Relaxed structures from a DFT study of a vacancy of O at the 180° domain wall on (10-10) in wurtzite ZnO

They can include metastable forms and reference structures, such as a clean host or a free molecule. Learned potentials proposed many of the starting structures, and made any amorphous part.

The defect with the wall at one place (O107Zn108, charge +2), relaxed in r2SCAN+rVV10:
215
Lattice="10.3901 0 0 0 9.6779 0 0.0026 1.6118 25.273" pbc="T T T"
O 2.914 2.332 0.973
Zn 4.938 2.332 0.997
O 8.111 2.332 0.978
Zn 10.134 2.331 0.998
O 2.913 5.558 0.975
Zn 4.937 5.558 1
O 8.108 5.558 0.985
Zn 10.131 5.558 1.01
O 2.914 8.785 0.973
Zn 4.938 8.785 0.997
O 8.111 8.784 0.978
Zn 10.134 8.785 0.998
O 0.344 0.719 1.895
Zn 2.316 0.719 1.888
O 5.537 0.719 1.896
Zn 7.509 0.719 1.889
O 0.344 3.942 1.897
Zn 2.316 3.944 1.888
O 5.535 3.944 1.896
Zn 7.508 3.943 1.892
O 0.344 7.174 1.897
Zn 2.316 7.172 1.888
O 5.536 7.172 1.896
Zn 7.508 7.173 1.891
O 2.937 0.719 3.757
Zn 4.904 0.719 3.762
O 8.132 0.719 3.757
Zn 10.1 0.72 3.76
O 2.936 3.944 3.757
Zn 4.904 3.944 3.763
O 8.132 3.944 3.758
Zn 10.099 3.943 3.763
O 2.936 7.171 3.756
Zn 4.904 7.171 3.763
O 8.132 7.171 3.758
Zn 10.1 7.172 3.763
O 0.339 2.331 4.684
Zn 2.307 2.332 4.672
O 5.533 2.332 4.685
Zn 7.5 2.331 4.67
O 0.339 5.557 4.681
Zn 2.306 5.558 4.669
O 5.533 5.558 4.683
Zn 7.501 5.558 4.668
O 0.339 8.785 4.682
Zn 2.307 8.784 4.67
O 5.533 8.784 4.683
Zn 7.501 8.785 4.669
O 2.936 2.331 6.548
Zn 4.909 2.331 6.545
O 8.132 2.331 6.545
Zn 10.104 2.331 6.542
O 2.936 5.557 6.545
Zn 4.908 5.556 6.542
O 8.132 5.557 6.543
Zn 10.103 5.556 6.539
O 2.937 8.783 6.546
Zn 4.909 8.784 6.542
O 8.132 8.784 6.544
Zn 10.103 8.785 6.54
Zn 2.339 0.717 7.438
Zn 7.528 0.718 7.432
Zn 2.339 3.945 7.437
Zn 7.528 3.944 7.432
Zn 2.342 7.17 7.439
Zn 7.527 7.17 7.429
O 0.315 0.718 7.461
O 5.506 0.718 7.465
O 0.315 3.944 7.461
O 5.506 3.945 7.465
O 0.317 7.17 7.454
O 5.504 7.17 7.462
Zn 0.351 0.719 9.4
O 2.377 0.714 9.423
Zn 5.546 0.714 9.407
O 7.573 0.717 9.414
Zn 0.351 3.941 9.399
O 2.377 3.946 9.422
Zn 5.546 3.946 9.407
O 7.573 3.942 9.413
Zn 0.346 7.169 9.389
O 2.373 7.169 9.425
Zn 5.54 7.169 9.403
O 7.568 7.169 9.41
Zn 2.998 2.33 10.283
O 4.968 2.33 10.343
Zn 8.187 2.33 10.283
O 10.161 2.33 10.342
Zn 2.991 5.558 10.302
O 4.963 5.557 10.347
Zn 8.175 5.558 10.285
O 10.152 5.558 10.33
Zn 2.991 8.78 10.302
O 4.963 8.78 10.347
Zn 8.175 8.779 10.285
O 10.152 8.78 10.33
Zn 0.433 5.584 12.135
Zn 0.433 8.752 12.135
Zn 0.459 2.329 12.151
O 2.414 2.329 12.203
Zn 5.651 2.329 12.164
O 7.616 2.329 12.196
O 2.394 5.552 12.219
Zn 5.642 5.572 12.172
O 7.61 5.561 12.197
O 2.394 8.785 12.219
Zn 5.642 8.764 12.172
O 7.61 8.775 12.197
Zn 3.086 3.938 13.067
O 5.039 3.944 13.12
Zn 8.225 3.946 13.082
O 10.209 3.933 13.122
Zn 3.045 7.168 13.114
O 5.014 7.168 13.142
Zn 8.241 7.168 13.104
Zn 3.086 10.399 13.067
O 5.039 10.393 13.12
Zn 8.225 10.39 13.082
O 10.209 10.403 13.122
O 10.221 7.168 13.155
Zn 0.626 4.273 14.783
Zn 0.626 10.064 14.783
O 2.479 3.936 14.998
Zn 5.63 3.984 14.962
O 7.647 3.956 14.979
Zn 0.452 7.168 15.007
O 2.42 7.168 15.002
Zn 5.683 7.168 14.976
O 7.656 7.168 14.991
O 2.479 10.4 14.998
Zn 5.63 10.352 14.962
O 7.647 10.379 14.979
Zn 3.122 2.329 15.932
O 5.111 2.329 15.933
Zn 7.808 2.329 15.928
Zn 3.106 5.585 15.948
O 5.06 5.567 15.937
Zn 8.245 5.565 15.939
Zn 3.106 8.751 15.948
O 5.06 8.769 15.937
Zn 8.245 8.771 15.939
O 10.232 5.537 15.952
O 10.232 8.799 15.952
O 2.476 2.329 17.785
O 7.654 2.329 17.808
Zn 0.489 5.57 17.829
O 2.448 5.556 17.784
Zn 5.678 5.569 17.814
O 7.647 5.555 17.79
Zn 0.489 8.767 17.829
O 2.448 8.781 17.783
Zn 5.678 8.768 17.814
O 7.647 8.782 17.79
Zn 5.637 2.329 17.86
Zn 0.63 2.33 18.236
O 5.053 3.955 18.733
O 10.222 3.958 18.732
Zn 3.067 7.168 18.75
O 5.031 7.168 18.725
O 10.224 7.169 18.724
O 5.053 10.382 18.733
O 10.222 10.379 18.732
Zn 3.1 3.98 18.753
Zn 8.242 3.961 18.76
Zn 8.251 7.168 18.752
Zn 3.1 10.357 18.754
Zn 8.242 10.375 18.76
O 2.4 3.94 20.568
Zn 5.644 3.947 20.635
O 7.614 3.943 20.592
Zn 0.44 7.169 20.618
O 2.407 7.169 20.579
Zn 5.627 7.169 20.617
O 7.598 7.169 20.582
O 2.4 10.398 20.568
Zn 5.644 10.39 20.635
O 7.614 10.394 20.592
Zn 0.436 3.976 20.676
Zn 0.436 10.361 20.676
Zn 3.031 2.33 21.529
O 4.995 2.33 21.51
Zn 8.225 2.33 21.543
O 10.196 2.33 21.503
Zn 3.028 5.557 21.533
O 4.991 5.557 21.516
Zn 8.21 5.565 21.545
O 10.179 5.574 21.53
Zn 3.028 8.78 21.534
O 4.991 8.781 21.516
Zn 8.21 8.772 21.545
O 10.179 8.764 21.531
Zn 0.396 2.33 23.418
O 2.368 2.33 23.362
Zn 5.589 2.33 23.413
O 7.563 2.33 23.374
Zn 0.395 5.562 23.431
O 2.366 5.555 23.367
Zn 5.585 5.558 23.417
O 7.558 5.558 23.38
Zn 0.395 8.776 23.431
O 2.366 8.784 23.367
Zn 5.585 8.781 23.417
O 7.558 8.781 23.38
Zn 2.954 3.942 24.297
O 4.979 3.942 24.296
Zn 8.146 3.944 24.304
O 10.173 3.942 24.294
Zn 2.954 7.169 24.299
O 4.977 7.169 24.299
Zn 8.144 7.169 24.311
O 10.171 7.169 24.31
Zn 2.955 10.397 24.298
O 4.979 10.397 24.296
Zn 8.146 10.395 24.304
O 10.173 10.397 24.295

The defect with the wall at one place (O107Zn108, charge +2), relaxed in r2SCAN+rVV10:
215
Lattice="10.3901 0 0 0 9.6779 0 0.0026 1.6118 25.273" pbc="T T T"
O 2.984 2.33 0.971
Zn 5.011 2.33 0.964
O 8.179 2.33 0.986
Zn 10.205 2.33 0.95
O 2.979 5.556 0.975
Zn 5.006 5.553 0.969
O 8.175 5.552 0.984
Zn 10.2 5.558 0.961
O 2.978 8.781 0.974
Zn 5.006 8.785 0.968
O 8.175 8.785 0.983
Zn 10.201 8.78 0.961
Zn 2.377 0.719 1.846
Zn 2.377 3.941 1.846
Zn 2.365 7.169 1.844
Zn 7.554 7.169 1.845
O 0.4 0.719 1.891
O 5.589 0.719 1.908
Zn 7.561 0.719 1.863
O 0.4 3.941 1.892
O 5.589 3.942 1.908
Zn 7.561 3.941 1.863
O 0.39 7.169 1.903
O 5.584 7.169 1.904
Zn 4.911 0.734 3.733
Zn 10.12 0.745 3.697
Zn 4.911 3.925 3.733
Zn 10.12 3.915 3.697
Zn 4.901 7.169 3.725
Zn 10.094 7.169 3.714
O 2.943 0.723 3.758
O 8.159 0.713 3.78
O 2.943 3.937 3.758
O 8.159 3.946 3.78
O 2.936 7.169 3.757
O 8.138 7.169 3.764
Zn 2.328 5.552 4.644
Zn 7.466 5.56 4.629
Zn 2.328 8.786 4.644
Zn 7.466 8.777 4.629
O 0.332 2.33 4.716
Zn 2.312 2.33 4.665
O 5.54 2.33 4.703
Zn 7.509 2.33 4.676
O 0.344 5.565 4.683
O 5.513 5.554 4.681
O 0.344 8.773 4.683
O 5.513 8.783 4.681
Zn 9.928 5.224 6.344
Zn 9.928 9.113 6.344
Zn 4.871 2.33 6.537
O 2.905 5.542 6.54
Zn 4.923 5.514 6.524
O 2.905 8.795 6.541
Zn 4.923 8.823 6.524
O 2.898 2.33 6.552
O 8.134 2.33 6.564
Zn 10.102 2.33 6.569
O 8.075 5.561 6.559
O 8.075 8.776 6.559
O 0.323 0.699 7.514
Zn 2.309 0.727 7.501
O 5.493 0.728 7.498
Zn 7.448 0.746 7.51
Zn 2.309 3.932 7.501
O 5.493 3.931 7.498
Zn 7.448 3.913 7.51
O 0.323 3.961 7.514
Zn 2.742 7.168 7.49
O 5.444 7.169 7.495
Zn 7.434 7.168 7.494
O 8.107 0.717 9.345
O 8.107 3.942 9.345
O 8.079 7.168 9.347
O 2.907 0.716 9.351
Zn 4.877 0.731 9.376
Zn 10.066 0.73 9.391
O 2.907 3.943 9.351
Zn 4.877 3.929 9.376
Zn 10.066 3.929 9.391
O 2.9 7.168 9.37
Zn 4.917 7.168 9.421
Zn 9.925 7.168 9.799
O 0.331 2.33 10.285
Zn 2.303 2.33 10.314
O 5.525 2.329 10.286
Zn 7.489 2.33 10.312
O 0.334 5.54 10.293
Zn 2.314 5.537 10.323
O 5.502 5.543 10.294
Zn 7.454 5.518 10.316
O 0.334 8.797 10.293
Zn 2.314 8.8 10.322
O 5.502 8.794 10.294
Zn 7.454 8.819 10.316
O 2.958 2.329 12.143
O 8.149 2.329 12.141
O 8.155 5.558 12.129
O 8.155 8.778 12.129
Zn 4.928 2.33 12.179
Zn 10.116 2.329 12.18
Zn 10.12 5.522 12.237
O 2.942 5.555 12.154
Zn 4.912 5.551 12.197
O 2.942 8.782 12.154
Zn 4.912 8.786 12.197
Zn 10.12 8.815 12.237
O 0.377 3.924 13.092
Zn 2.346 3.933 13.107
O 5.564 3.942 13.078
Zn 7.528 3.941 13.096
O 0.359 7.168 13.064
Zn 2.331 7.168 13.105
O 5.561 7.168 13.072
Zn 7.525 7.168 13.091
O 0.377 10.413 13.092
Zn 2.346 10.404 13.107
O 5.564 10.395 13.078
Zn 7.528 10.396 13.095
O 2.998 3.941 14.941
O 8.19 3.944 14.929
O 2.993 7.168 14.935
O 8.189 7.168 14.924
O 2.998 10.396 14.941
O 8.19 10.393 14.929
Zn 4.971 3.941 14.979
Zn 10.162 3.936 14.993
Zn 4.967 7.168 14.975
Zn 10.16 7.168 14.98
Zn 4.971 10.396 14.979
Zn 10.162 10.4 14.992
O 0.385 2.329 15.872
Zn 2.412 2.329 15.872
O 5.58 2.329 15.861
Zn 7.603 2.329 15.86
O 0.383 5.557 15.856
Zn 2.411 5.555 15.865
O 5.578 5.557 15.857
Zn 7.602 5.557 15.859
O 0.383 8.78 15.856
Zn 2.411 8.782 15.865
O 5.577 8.78 15.857
Zn 7.602 8.78 15.859
Zn 0.424 2.329 17.845
O 2.447 2.33 17.819
Zn 5.618 2.329 17.835
O 7.642 2.33 17.809
Zn 0.421 5.556 17.833
O 2.444 5.556 17.813
Zn 5.617 5.556 17.832
O 7.641 5.557 17.808
Zn 0.421 8.781 17.832
O 2.444 8.782 17.812
Zn 5.617 8.781 17.831
O 7.641 8.781 17.808
Zn 3.047 3.945 18.726
O 5.019 3.944 18.731
Zn 8.239 3.944 18.722
O 10.211 3.945 18.732
Zn 3.046 7.169 18.724
O 5.018 7.169 18.73
Zn 8.239 7.169 18.723
O 10.211 7.169 18.729
Zn 3.047 10.393 18.726
O 5.019 10.393 18.731
Zn 8.239 10.394 18.723
O 10.211 10.392 18.732
Zn 0.455 3.944 20.598
O 2.423 3.943 20.593
Zn 5.651 3.943 20.597
O 7.619 3.943 20.591
Zn 0.455 7.169 20.595
O 2.423 7.169 20.591
Zn 5.651 7.169 20.597
O 7.618 7.169 20.591
Zn 0.456 10.393 20.597
O 2.423 10.393 20.593
Zn 5.651 10.394 20.598
O 7.619 10.394 20.592
Zn 3.054 2.329 21.502
O 5.022 2.329 21.517
Zn 8.249 2.33 21.504
O 10.217 2.329 21.515
Zn 3.054 5.557 21.503
O 5.022 5.556 21.517
Zn 8.249 5.556 21.504
O 10.216 5.557 21.516
Zn 3.054 8.781 21.504
O 5.022 8.781 21.52
Zn 8.248 8.781 21.506
O 10.216 8.781 21.518
Zn 0.452 2.328 23.373
O 2.423 2.329 23.377
Zn 5.646 2.329 23.376
O 7.618 2.329 23.379
Zn 0.452 5.557 23.374
O 2.423 5.556 23.378
Zn 5.646 5.557 23.376
O 7.618 5.555 23.38
Zn 0.451 8.781 23.376
O 2.423 8.781 23.378
Zn 5.646 8.781 23.379
O 7.619 8.781 23.382
Zn 3.028 3.942 24.263
O 5.051 3.943 24.296
Zn 8.213 3.942 24.273
O 10.238 3.943 24.288
Zn 3.026 7.168 24.266
O 5.049 7.168 24.299
Zn 8.216 7.167 24.271
O 10.24 7.169 24.296
Zn 3.026 10.394 24.266
O 5.049 10.396 24.299
Zn 8.216 10.395 24.271
O 10.24 10.395 24.295

The defect with the wall at one place (O107Zn108, charge +2), relaxed in r2SCAN+rVV10:
215
Lattice="10.3901 0 0 0 9.6779 0 0.0026 1.6118 25.273" pbc="T T T"
O 2.934 2.33 0.977
Zn 4.958 2.33 0.985
O 8.13 2.33 0.978
Zn 10.154 2.329 0.984
O 2.933 5.557 0.976
Zn 4.958 5.557 0.984
O 8.13 5.557 0.978
Zn 10.154 5.558 0.985
O 2.934 8.783 0.977
Zn 4.959 8.783 0.984
O 8.13 8.783 0.977
Zn 10.155 8.783 0.982
O 0.362 0.717 1.893
Zn 2.334 0.717 1.879
O 5.555 0.717 1.896
Zn 7.527 0.717 1.876
O 0.361 3.943 1.89
Zn 2.334 3.944 1.877
O 5.555 3.944 1.893
Zn 7.527 3.943 1.874
O 0.362 7.171 1.891
Zn 2.334 7.169 1.877
O 5.555 7.17 1.894
Zn 7.527 7.17 1.874
Zn 10.114 0.717 3.746
Zn 4.918 3.943 3.748
Zn 10.114 3.942 3.743
Zn 4.918 7.17 3.748
Zn 10.114 7.171 3.744
O 2.951 0.717 3.761
Zn 4.919 0.717 3.75
O 8.147 0.717 3.755
O 2.951 3.944 3.758
O 8.147 3.944 3.753
O 2.951 7.169 3.758
O 8.147 7.17 3.754
Zn 7.511 2.331 4.65
Zn 7.509 5.557 4.648
O 0.353 2.33 4.679
Zn 2.32 2.332 4.657
O 5.544 2.331 4.684
O 0.354 5.556 4.673
Zn 2.321 5.556 4.66
O 5.543 5.556 4.683
O 0.353 8.783 4.68
Zn 2.32 8.781 4.658
O 5.544 8.782 4.684
Zn 7.511 8.782 4.65
O 2.946 2.335 6.548
Zn 4.92 2.333 6.533
O 8.141 2.332 6.537
Zn 10.11 2.328 6.523
Zn 4.916 5.556 6.531
O 8.139 5.556 6.534
Zn 10.106 5.556 6.511
O 2.946 8.778 6.548
Zn 4.92 8.78 6.534
O 8.141 8.78 6.537
Zn 10.11 8.785 6.523
O 2.943 5.556 6.552
Zn 2.346 0.718 7.414
Zn 7.538 0.718 7.408
Zn 2.345 3.944 7.433
Zn 7.536 3.945 7.413
Zn 2.345 7.169 7.433
Zn 7.536 7.168 7.413
O 0.322 0.718 7.46
O 5.518 0.718 7.461
O 0.317 3.946 7.452
O 5.515 3.946 7.466
O 0.317 7.167 7.452
O 5.515 7.167 7.466
Zn 0.379 0.717 9.387
O 2.396 0.717 9.414
Zn 5.582 0.717 9.394
O 7.608 0.717 9.401
O 2.366 3.94 9.434
O 7.604 3.95 9.404
Zn 0.338 3.972 9.368
Zn 5.573 3.962 9.4
Zn 0.338 7.141 9.369
O 2.366 7.173 9.434
Zn 5.573 7.151 9.4
O 7.603 7.163 9.404
Zn 3.047 2.328 10.256
O 5.004 2.333 10.332
Zn 8.182 2.333 10.277
O 10.169 2.322 10.342
Zn 2.998 5.556 10.307
Zn 8.194 5.556 10.303
Zn 3.047 8.785 10.256
O 5.004 8.779 10.332
Zn 8.182 8.779 10.277
O 10.169 8.791 10.342
O 4.974 5.556 10.356
O 10.178 5.556 10.377
Zn 0.609 2.66 11.996
Zn 0.609 8.452 11.996
O 2.458 2.324 12.204
O 7.62 2.345 12.184
Zn 5.605 2.371 12.175
Zn 0.43 5.556 12.226
O 2.395 5.556 12.211
Zn 5.658 5.556 12.19
O 7.627 5.556 12.2
Zn 5.605 8.741 12.175
O 2.458 8.788 12.204
O 7.62 8.767 12.184
O 5.039 3.954 13.146
Zn 8.222 3.952 13.143
O 5.039 7.158 13.146
Zn 8.222 7.16 13.143
Zn 3.097 10.395 13.137
O 5.087 10.395 13.142
Zn 7.791 10.395 13.13
O 10.21 3.923 13.162
Zn 3.084 3.973 13.152
Zn 3.084 7.139 13.152
O 10.21 7.189 13.162
O 2.435 3.943 14.992
O 7.635 3.942 14.997
Zn 0.476 3.956 15.037
Zn 5.665 3.957 15.022
Zn 0.476 7.155 15.037
O 2.435 7.169 14.992
Zn 5.665 7.155 15.022
O 7.635 7.169 14.997
O 2.466 10.395 14.994
O 7.645 10.395 15.011
Zn 5.626 10.395 15.065
Zn 0.622 10.395 15.447
O 5.046 2.342 15.941
O 10.213 2.345 15.94
O 5.021 5.556 15.933
O 10.215 5.556 15.932
O 5.046 8.77 15.941
O 10.213 8.767 15.94
Zn 8.232 2.348 15.966
Zn 3.093 2.368 15.962
Zn 3.056 5.556 15.957
Zn 8.242 5.556 15.959
Zn 3.093 8.743 15.962
Zn 8.232 8.763 15.967
O 2.401 2.327 17.777
Zn 5.644 2.334 17.841
O 7.614 2.329 17.8
Zn 0.44 5.556 17.824
O 2.406 5.556 17.789
Zn 5.627 5.556 17.823
O 7.597 5.556 17.79
O 2.401 8.784 17.777
Zn 5.644 8.777 17.841
O 7.614 8.781 17.8
Zn 0.436 2.363 17.88
Zn 0.436 8.748 17.881
Zn 3.028 3.944 18.749
O 4.994 3.943 18.725
O 10.181 3.961 18.738
Zn 3.028 7.167 18.749
O 4.994 7.168 18.725
O 10.181 7.15 18.738
Zn 3.031 10.395 18.744
O 4.998 10.395 18.719
O 10.199 10.395 18.711
Zn 8.209 3.952 18.758
Zn 8.209 7.159 18.759
Zn 8.225 10.395 18.758
Zn 0.414 3.949 20.628
O 2.383 3.941 20.582
Zn 5.605 3.944 20.616
O 7.575 3.944 20.593
Zn 0.414 7.162 20.628
O 2.383 7.17 20.582
Zn 5.605 7.167 20.616
O 7.575 7.167 20.593
Zn 0.416 10.394 20.616
O 2.385 10.394 20.577
Zn 5.609 10.395 20.612
O 7.581 10.394 20.588
Zn 3.011 2.328 21.526
O 4.976 2.328 21.512
Zn 8.204 2.33 21.531
O 10.172 2.328 21.51
Zn 3.009 5.555 21.527
O 4.974 5.555 21.516
Zn 8.201 5.555 21.536
O 10.168 5.555 21.526
Zn 3.011 8.783 21.526
O 4.976 8.783 21.512
Zn 8.204 8.781 21.531
O 10.172 8.783 21.51
Zn 0.396 2.329 23.398
O 2.369 2.329 23.373
Zn 5.59 2.329 23.398
O 7.563 2.329 23.377
Zn 0.397 5.555 23.41
O 2.369 5.555 23.375
Zn 5.588 5.555 23.402
O 7.561 5.555 23.382
Zn 0.396 8.782 23.398
O 2.368 8.782 23.373
Zn 5.59 8.782 23.399
O 7.563 8.782 23.377
Zn 2.963 3.941 24.292
O 4.987 3.941 24.294
Zn 8.158 3.941 24.294
O 10.183 3.939 24.294
Zn 2.963 7.17 24.291
O 4.987 7.17 24.294
Zn 8.158 7.169 24.293
O 10.183 7.171 24.294
Zn 2.963 10.394 24.292
O 4.988 10.394 24.294
Zn 8.158 10.395 24.292
O 10.183 10.395 24.292

The defect with the wall at one place (O107Zn108, charge +2), relaxed in r2SCAN+rVV10:
215
Lattice="10.3901 0 0 0 9.6779 0 0.0026 1.6118 25.273" pbc="T T T"
O 2.947 2.33 0.976
Zn 4.971 2.33 0.98
O 8.143 2.33 0.981
Zn 10.166 2.329 0.984
O 2.947 5.557 0.975
Zn 4.971 5.557 0.979
O 8.143 5.557 0.98
Zn 10.166 5.557 0.983
O 2.947 8.783 0.976
Zn 4.971 8.783 0.98
O 8.143 8.783 0.98
Zn 10.167 8.784 0.982
O 0.378 0.717 1.892
Zn 2.351 0.718 1.88
O 5.571 0.717 1.89
Zn 7.543 0.717 1.881
O 0.378 3.943 1.887
Zn 2.35 3.944 1.876
O 5.571 3.944 1.888
Zn 7.543 3.944 1.878
O 0.378 7.17 1.888
Zn 2.351 7.169 1.876
O 5.571 7.169 1.888
Zn 7.543 7.17 1.878
Zn 4.943 0.717 3.746
Zn 10.138 0.717 3.747
Zn 4.943 3.944 3.743
Zn 10.137 3.942 3.741
Zn 4.943 7.169 3.743
Zn 10.137 7.171 3.742
O 2.976 0.717 3.757
O 8.171 0.717 3.758
O 2.976 3.944 3.753
O 8.171 3.944 3.754
O 2.976 7.169 3.753
O 8.171 7.169 3.754
O 0.381 2.332 4.678
Zn 2.351 2.333 4.66
O 5.574 2.332 4.678
Zn 7.544 2.332 4.661
O 0.381 5.556 4.672
Zn 2.351 5.556 4.66
O 5.574 5.556 4.678
Zn 7.543 5.556 4.659
O 0.381 8.781 4.678
Zn 2.351 8.78 4.66
O 5.574 8.781 4.678
Zn 7.544 8.781 4.661
O 2.973 2.336 6.546
Zn 4.944 2.333 6.521
O 8.172 2.335 6.544
Zn 10.141 2.334 6.518
O 2.975 5.556 6.544
Zn 4.945 5.556 6.521
O 8.169 5.556 6.542
Zn 10.137 5.556 6.508
O 2.973 8.777 6.546
Zn 4.944 8.779 6.521
O 8.172 8.777 6.544
Zn 10.141 8.778 6.518
Zn 2.34 0.717 7.421
Zn 7.536 0.718 7.422
Zn 2.345 3.948 7.443
Zn 7.527 3.946 7.434
Zn 2.345 7.164 7.443
Zn 7.527 7.167 7.434
O 0.374 0.718 7.467
O 5.572 0.717 7.462
O 0.377 3.949 7.468
O 5.562 3.944 7.476
O 0.377 7.163 7.468
O 5.562 7.169 7.476
O 2.991 0.717 9.312
Zn 4.968 0.717 9.305
O 8.153 0.717 9.324
Zn 10.113 0.717 9.292
O 8.162 3.949 9.327
O 2.959 3.955 9.344
Zn 4.937 3.958 9.319
Zn 10.124 3.972 9.29
Zn 10.124 7.14 9.29
O 2.959 7.157 9.345
Zn 4.937 7.154 9.319
O 8.162 7.164 9.327
O 0.357 2.326 10.219
Zn 2.416 2.316 10.192
Zn 7.55 2.337 10.191
Zn 2.353 5.556 10.249
Zn 7.555 5.556 10.222
O 0.357 8.787 10.219
Zn 2.416 8.796 10.192
Zn 7.55 8.776 10.191
O 5.532 2.335 10.255
O 0.315 5.556 10.307
O 5.534 5.556 10.268
O 5.532 8.777 10.255
Zn 0.462 2.678 12.05
Zn 0.462 8.435 12.051
O 2.388 2.327 12.206
O 7.655 2.338 12.181
Zn 5.548 2.359 12.183
O 2.372 5.556 12.233
Zn 5.582 5.556 12.212
O 7.615 5.556 12.201
O 2.387 8.785 12.206
Zn 5.548 8.753 12.183
O 7.655 8.774 12.181
Zn 0.354 5.556 12.26
O 4.999 3.943 13.143
Zn 3.034 3.956 13.137
Zn 8.156 3.957 13.144
Zn 3.034 7.156 13.137
O 4.999 7.169 13.143
Zn 8.156 7.155 13.144
Zn 3.031 10.395 13.111
O 5.03 10.395 13.13
Zn 7.822 10.395 13.118
O 10.149 3.941 13.21
O 10.149 7.171 13.21
O 2.409 3.94 14.993
O 7.594 3.943 15.006
Zn 5.627 3.954 15.026
O 2.409 7.172 14.993
Zn 5.627 7.158 15.026
O 7.594 7.169 15.006
O 2.438 10.395 14.989
Zn 5.602 10.395 15.046
O 7.617 10.395 15
Zn 0.456 3.956 15.074
Zn 0.456 7.155 15.074
Zn 0.597 10.395 15.446
O 5.02 2.334 15.938
O 10.182 2.339 15.949
O 4.991 5.556 15.933
O 5.02 8.778 15.938
O 10.181 8.772 15.949
Zn 8.2 2.345 15.963
Zn 3.067 2.362 15.958
Zn 3.027 5.556 15.953
Zn 8.21 5.556 15.961
O 10.184 5.556 15.952
Zn 3.067 8.75 15.958
Zn 8.2 8.767 15.963
O 2.38 2.326 17.777
Zn 5.623 2.332 17.837
O 7.592 2.328 17.801
Zn 0.42 5.556 17.84
O 2.386 5.556 17.789
Zn 5.606 5.556 17.822
O 7.575 5.556 17.797
O 2.38 8.785 17.777
Zn 5.623 8.78 17.837
O 7.592 8.783 17.801
Zn 0.416 2.36 17.886
Zn 0.416 8.751 17.886
Zn 3.011 3.943 18.746
O 4.977 3.942 18.723
O 10.162 3.958 18.746
Zn 3.011 7.168 18.746
O 4.977 7.17 18.723
O 10.162 7.154 18.746
Zn 3.013 10.395 18.743
O 4.979 10.395 18.721
O 10.181 10.395 18.719
Zn 8.19 3.95 18.758
Zn 8.19 7.161 18.758
Zn 8.206 10.395 18.758
Zn 0.404 3.948 20.631
O 2.373 3.941 20.583
Zn 5.595 3.943 20.612
O 7.565 3.943 20.597
Zn 0.404 7.163 20.632
O 2.373 7.17 20.583
Zn 5.595 7.168 20.612
O 7.565 7.168 20.597
Zn 0.406 10.395 20.619
O 2.375 10.395 20.579
Zn 5.599 10.395 20.61
O 7.57 10.395 20.592
Zn 3.005 2.329 21.525
O 4.97 2.329 21.512
Zn 8.197 2.33 21.532
O 10.165 2.328 21.515
Zn 3.002 5.555 21.525
O 4.968 5.555 21.514
Zn 8.194 5.555 21.536
O 10.161 5.555 21.529
Zn 3.005 8.783 21.525
O 4.97 8.783 21.512
Zn 8.197 8.781 21.532
O 10.165 8.783 21.515
Zn 0.397 2.329 23.399
O 2.369 2.329 23.374
Zn 5.591 2.329 23.395
O 7.564 2.329 23.382
Zn 0.398 5.555 23.409
O 2.37 5.555 23.376
Zn 5.59 5.555 23.397
O 7.562 5.555 23.385
Zn 0.397 8.783 23.399
O 2.369 8.782 23.374
Zn 5.591 8.782 23.395
O 7.564 8.782 23.382
Zn 2.968 3.942 24.291
O 4.991 3.942 24.291
Zn 8.161 3.942 24.296
O 10.186 3.94 24.295
Zn 2.968 7.169 24.289
O 4.991 7.169 24.29
Zn 8.161 7.169 24.295
O 10.186 7.171 24.294
Zn 2.968 10.395 24.291
O 4.992 10.395 24.291
Zn 8.161 10.395 24.296
O 10.186 10.395 24.293
